Relaxed structures from a DFT study of gaseous LaH(OMe)2; name: hydridodimethoxolanthanum

They can include metastable forms and fragments. An ion may have rearranged or come apart. Learned potentials proposed many of the starting structures.

The neutral form of LaH(OMe)2 (2 C, 7 H, 1 La and 2 O atoms, singlet), relaxed in ωB97X-D3(BJ):
12
pbc="F F F"
La 0.863 1.24 0.505
H 3.038 1.43 0.538
C -0.35 -1.405 2.534
O 0.155 -0.286 1.867
H 0.423 -2.174 2.654
H -1.189 -1.853 1.985
H -0.71 -1.135 3.535
C -0.463 0.827 -2.761
O 0.082 1.126 -1.51
H 0.112 0.04 -3.264
H -1.501 0.479 -2.671
H -0.46 1.711 -3.412

The cation of LaH(OMe)2 (2 C, 7 H, 1 La and 2 O atoms, charge +1, doublet), relaxed in ωB97X-D3(BJ):
12
pbc="F F F"
La 2.336 0.358 0.266
H 1.514 -2.311 -1.312
C -0.325 -1.642 -0.969
O 1.13 -1.543 -0.874
H -0.728 -0.765 -0.467
H -0.62 -1.643 -2.018
H -0.66 -2.549 -0.466
C -0.581 2.049 1.184
O 0.592 1.346 0.801
H -1.196 1.418 1.831
H -1.153 2.327 0.296
H -0.309 2.956 1.729

The anion of LaH(OMe)2 (2 C, 7 H, 1 La and 2 O atoms, charge -1, doublet), relaxed in ωB97X-D3(BJ):
12
pbc="F F F"
La 0.906 -0.649 1.333
H 3.122 -0.764 1.021
C -0.703 -2.442 -1.316
O -0.039 -1.844 -0.262
H -1.415 -3.208 -0.969
H -1.278 -1.711 -1.909
H -0.004 -2.94 -2.008
C -0.128 2.74 0.815
O 0.327 1.468 1.106
H -0.759 2.755 -0.09
H 0.705 3.441 0.641
H -0.734 3.154 1.638

The neutral form of LaH(OMe) (1 C, 4 H, 1 La and 1 O atoms, doublet), relaxed in ωB97X-D3(BJ):
7
pbc="F F F"
La -1.248 -0.532 -1.992
H 0.287 -0.191 -3.434
C 0.215 0.155 1.126
O -0.451 -0.139 -0.07
H 0.461 1.221 1.181
H 1.148 -0.416 1.2
H -0.412 -0.098 1.99

The cation of LaH(OMe) (1 C, 4 H, 1 La and 1 O atoms, charge +1, singlet), relaxed in ωB97X-D3(BJ):
7
pbc="F F F"
La -1.679 -0.651 -1.575
H -0.477 -0.337 -3.211
C 0.475 0.215 1.006
O -0.452 -0.151 -0.013
H 0.733 1.269 0.898
H 1.377 -0.391 0.909
H 0.024 0.047 1.986

The anion of LaH(OMe) (1 C, 4 H, 1 La and 1 O atoms, charge -1, singlet), relaxed in ωB97X-D3(BJ):
7
pbc="F F F"
La -1.722 -0.575 -1.619
H -0.587 -0.366 -3.491
C 0.485 0.196 1.049
O -0.406 -0.114 0.034
H 0.897 1.209 0.924
H 1.331 -0.507 1.067
H 0.001 0.156 2.036
